Relaxed surfaces of Nb3Co2Si (Fd-3m)

Miller indices refer to the conventional cell with roughly a = 11.2 Å. A slab's termination, or an adsorbate's site, needn't be the most stable one. Unless it was free, the lattice is the bulk crystal's, which may come from another functional.

A (111) slab (16 Co, 24 Nb and 8 Si atoms), relaxed in RPBE with the first 24 atoms held:
48
Lattice="7.9397 0 0 -3.9699 6.876 0 0 0 26.3493" pbc="T T F"
Nb -0.512 1.996 6.397
Nb 4.482 1.996 6.397
Nb 1.985 6.321 6.397
Si 1.985 3.438 6.538
Nb 1.985 0.709 7.122
Nb -0.379 4.803 7.122
Nb 4.349 4.803 7.122
Co 0.66 2.673 8.528
Co 3.309 2.673 8.528
Co 1.985 4.967 8.528
Nb 4.31 0.196 8.741
Nb 7.6 0.196 8.741
Nb 5.955 3.045 8.741
Co -1.985 5.73 9.072
Si 1.985 1.146 9.88
Si 0 4.584 9.88
Si 3.97 4.584 9.88
Co 1.985 3.438 10.678
Nb -0.382 2.072 11.002
Nb 4.352 2.072 11.002
Nb 1.985 6.171 11.002
Co -1.985 4.213 11.227
Co -3.298 6.488 11.227
Co -0.672 6.488 11.227
Nb 1.985 1.588 12.614
Nb 0.383 4.363 12.614
Nb 3.587 4.363 12.614
Si -1.985 5.73 13.139
Nb 4.354 0.222 13.606
Nb 7.556 0.222 13.606
Nb 5.955 2.994 13.606
Co 1.985 0.382 15.034
Co -0.661 4.966 15.034
Co 4.631 4.966 15.034
Nb 0.431 2.541 15.261
Nb 3.539 2.541 15.261
Nb 1.985 5.233 15.261
Co 5.955 1.146 15.53
Si -1.985 3.444 16.368
Si -3.965 6.873 16.368
Si -0.005 6.873 16.368
Co -1.985 5.73 17.056
Co -0.5 2.003 17.496
Co 4.47 2.003 17.496
Co 1.985 6.307 17.496
Nb 1.985 1.431 17.552
Nb 0.247 4.441 17.552
Nb 3.723 4.441 17.552

A (111) slab with H added as an adsorbate (16 Co, 1 H, 24 Nb and 8 Si atoms), relaxed in RPBE with the first 24 atoms held:
49
Lattice="7.9397 0 0 -3.9699 6.876 0 0 0 26.3493" pbc="T T F"
Nb 1.985 1.432 6.288
Co -0.499 2.004 6.34
Co 4.469 2.004 6.34
Nb 0.248 4.441 6.288
Nb 3.722 4.441 6.288
Co 1.985 6.306 6.34
Co -1.985 5.73 6.788
Si -1.985 3.443 7.47
Si -3.965 6.873 7.47
Si -0.005 6.873 7.47
Co 5.955 1.146 8.307
Nb 0.43 2.54 8.579
Nb 3.54 2.54 8.579
Nb 1.985 5.233 8.579
Co 1.985 0.378 8.811
Co -0.665 4.968 8.811
Co 4.635 4.968 8.811
Nb 4.352 0.22 10.229
Nb 7.558 0.22 10.229
Nb 5.955 2.997 10.229
Si -1.985 5.73 10.728
Nb 1.985 1.587 11.227
Nb 0.382 4.364 11.227
Nb 3.588 4.364 11.227
Co -1.985 4.203 12.617
Co -3.308 6.494 12.617
Co -0.662 6.494 12.617
Nb -0.39 2.067 12.849
Nb 4.36 2.066 12.85
Nb 1.985 6.181 12.849
Co 1.985 3.438 13.134
Si 1.985 1.149 13.969
Si 0.002 4.583 13.969
Si 3.967 4.583 13.969
Co -1.985 5.73 14.791
Nb 4.31 0.196 15.122
Nb 7.599 0.197 15.122
Nb 5.955 3.045 15.122
Co 0.664 2.675 15.285
Co 3.306 2.675 15.285
Co 1.985 4.963 15.285
Nb 1.985 0.731 16.737
Nb -0.359 4.791 16.738
Nb 4.329 4.792 16.737
Si 1.985 3.438 17.294
Nb -0.428 2.045 17.442
Nb 4.399 2.044 17.442
Nb 1.985 6.224 17.442
H 5.955 1.146 18.397

A (111) slab with H added as an adsorbate (16 Co, 1 H, 24 Nb and 8 Si atoms), relaxed in RPBE with the first 24 atoms held:
49
Lattice="7.9397 0 0 -3.9699 6.876 0 0 0 26.3493" pbc="T T F"
Nb 1.985 1.432 6.288
Co -0.499 2.004 6.34
Co 4.469 2.004 6.34
Nb 0.248 4.441 6.288
Nb 3.722 4.441 6.288
Co 1.985 6.306 6.34
Co -1.985 5.73 6.788
Si -1.985 3.443 7.47
Si -3.965 6.873 7.47
Si -0.005 6.873 7.47
Co 5.955 1.146 8.307
Nb 0.43 2.54 8.579
Nb 3.54 2.54 8.579
Nb 1.985 5.233 8.579
Co 1.985 0.378 8.811
Co -0.665 4.968 8.811
Co 4.635 4.968 8.811
Nb 4.352 0.22 10.229
Nb 7.558 0.22 10.229
Nb 5.955 2.997 10.229
Si -1.985 5.73 10.728
Nb 1.985 1.587 11.227
Nb 0.382 4.364 11.227
Nb 3.588 4.364 11.227
Co -1.985 4.2 12.611
Co -3.31 6.495 12.611
Co -0.66 6.495 12.611
Nb -0.395 2.064 12.857
Nb 4.365 2.064 12.857
Nb 1.985 6.186 12.857
Co 1.985 3.438 13.131
Si 1.985 1.159 13.983
Si 0.011 4.577 13.983
Si 3.959 4.577 13.983
Co -1.985 5.73 14.704
Nb 4.294 0.187 15.121
Nb 7.616 0.187 15.121
Nb 5.955 3.064 15.121
Co 0.66 2.673 15.316
Co 3.31 2.673 15.316
Co 1.985 4.968 15.316
Nb 1.985 0.684 16.753
Nb -0.4 4.815 16.753
Nb 4.37 4.815 16.753
Si 1.985 3.438 17.277
Nb -0.519 1.992 17.448
Nb 4.489 1.992 17.448
Nb 1.985 6.329 17.448
H -1.985 5.73 17.734

A (111) slab with H added as an adsorbate (16 Co, 1 H, 24 Nb and 8 Si atoms), relaxed in RPBE with the first 24 atoms held:
49
Lattice="7.9397 0 0 -3.9699 6.876 0 0 0 26.3493" pbc="T T F"
Nb -0.512 1.996 6.397
Nb 4.482 1.996 6.397
Nb 1.985 6.321 6.397
Si 1.985 3.438 6.538
Nb 1.985 0.709 7.122
Nb -0.379 4.803 7.122
Nb 4.349 4.803 7.122
Co 0.66 2.673 8.528
Co 3.309 2.673 8.528
Co 1.985 4.967 8.528
Nb 4.31 0.196 8.741
Nb 7.6 0.196 8.741
Nb 5.955 3.045 8.741
Co -1.985 5.73 9.072
Si 1.985 1.146 9.88
Si 0 4.584 9.88
Si 3.97 4.584 9.88
Co 1.985 3.438 10.678
Nb -0.382 2.072 11.002
Nb 4.352 2.072 11.002
Nb 1.985 6.171 11.002
Co -1.985 4.213 11.227
Co -3.298 6.488 11.227
Co -0.672 6.488 11.227
Nb 1.987 1.586 12.613
Nb 0.382 4.363 12.614
Nb 3.589 4.362 12.613
Si -1.982 5.728 13.136
Nb 4.357 0.217 13.604
Nb 7.563 0.217 13.614
Nb 5.96 2.993 13.604
Co 1.997 0.375 15.034
Co -0.652 4.96 15.033
Co 4.643 4.958 15.034
Nb 3.566 2.525 15.248
Nb 0.44 2.528 15.254
Nb 2 5.23 15.255
Co 5.936 1.156 15.581
Si -1.968 3.441 16.364
Si -3.956 6.868 16.369
Si 0.005 6.859 16.365
Co -1.988 5.731 17.057
Nb 2.03 1.442 17.545
Co 4.565 1.949 17.538
Co -0.466 1.997 17.495
Nb 0.265 4.431 17.538
Nb 3.736 4.397 17.544
Co 2.007 6.281 17.496
H 3.509 2.558 18.669

A (111) slab with H added as an adsorbate (16 Co, 1 H, 24 Nb and 8 Si atoms), relaxed in RPBE with the first 24 atoms held:
49
Lattice="7.9397 0 0 -3.9699 6.876 0 0 0 26.3493" pbc="T T F"
Nb -0.512 1.996 6.397
Nb 4.482 1.996 6.397
Nb 1.985 6.321 6.397
Si 1.985 3.438 6.538
Nb 1.985 0.709 7.122
Nb -0.379 4.803 7.122
Nb 4.349 4.803 7.122
Co 0.66 2.673 8.528
Co 3.309 2.673 8.528
Co 1.985 4.967 8.528
Nb 4.31 0.196 8.741
Nb 7.6 0.196 8.741
Nb 5.955 3.045 8.741
Co -1.985 5.73 9.072
Si 1.985 1.146 9.88
Si 0 4.584 9.88
Si 3.97 4.584 9.88
Co 1.985 3.438 10.678
Nb -0.382 2.072 11.002
Nb 4.352 2.072 11.002
Nb 1.985 6.171 11.002
Co -1.985 4.213 11.227
Co -3.298 6.488 11.227
Co -0.672 6.488 11.227
Nb 1.985 1.585 12.618
Nb 0.386 4.364 12.615
Nb 3.584 4.364 12.615
Si -1.985 5.725 13.135
Nb 4.36 0.214 13.609
Nb 7.549 0.214 13.609
Nb 5.955 2.987 13.601
Co 1.985 0.364 15.028
Co -0.662 4.978 15.027
Co 4.632 4.978 15.027
Nb 0.443 2.547 15.265
Nb 3.527 2.547 15.265
Nb 1.985 5.202 15.302
Co 5.955 1.138 15.538
Si -1.985 3.438 16.318
Si 0.006 0.004 16.359
Si 3.964 0.004 16.359
Co -1.985 5.728 17.09
Nb 1.985 1.503 17.535
Co -0.507 2.017 17.498
Co 4.477 2.017 17.498
Co 1.985 6.289 17.506
Nb 0.204 4.456 17.594
Nb 3.766 4.456 17.594
H -1.985 5.374 18.598

A (111) slab (16 Co, 24 Nb and 8 Si atoms), relaxed in RPBE with the first 24 atoms held:
48
Lattice="7.9397 0 0 -3.9699 6.876 0 0 0 26.3493" pbc="T T F"
Nb 1.985 1.432 6.288
Co -0.499 2.004 6.34
Co 4.469 2.004 6.34
Nb 0.248 4.441 6.288
Nb 3.722 4.441 6.288
Co 1.985 6.306 6.34
Co -1.985 5.73 6.788
Si -1.985 3.443 7.47
Si -3.965 6.873 7.47
Si -0.005 6.873 7.47
Co 5.955 1.146 8.307
Nb 0.43 2.54 8.579
Nb 3.54 2.54 8.579
Nb 1.985 5.233 8.579
Co 1.985 0.378 8.811
Co -0.665 4.968 8.811
Co 4.635 4.968 8.811
Nb 4.352 0.22 10.229
Nb 7.558 0.22 10.229
Nb 5.955 2.997 10.229
Si -1.985 5.73 10.728
Nb 1.985 1.587 11.227
Nb 0.382 4.364 11.227
Nb 3.588 4.364 11.227
Co -1.985 4.204 12.612
Co -3.306 6.493 12.612
Co -0.664 6.493 12.612
Nb -0.391 2.067 12.852
Nb 4.361 2.066 12.853
Nb 1.985 6.181 12.852
Co 1.985 3.438 13.13
Si 1.985 1.156 13.972
Si 0.009 4.579 13.972
Si 3.961 4.579 13.972
Co -1.985 5.73 14.764
Nb 4.305 0.193 15.111
Nb 7.604 0.194 15.111
Nb 5.955 3.051 15.111
Co 0.664 2.675 15.322
Co 3.306 2.675 15.322
Co 1.985 4.963 15.322
Nb 1.985 0.706 16.726
Nb -0.381 4.804 16.727
Nb 4.351 4.804 16.726
Si 1.985 3.438 17.311
Nb -0.509 1.998 17.449
Nb 4.48 1.997 17.449
Nb 1.985 6.318 17.449
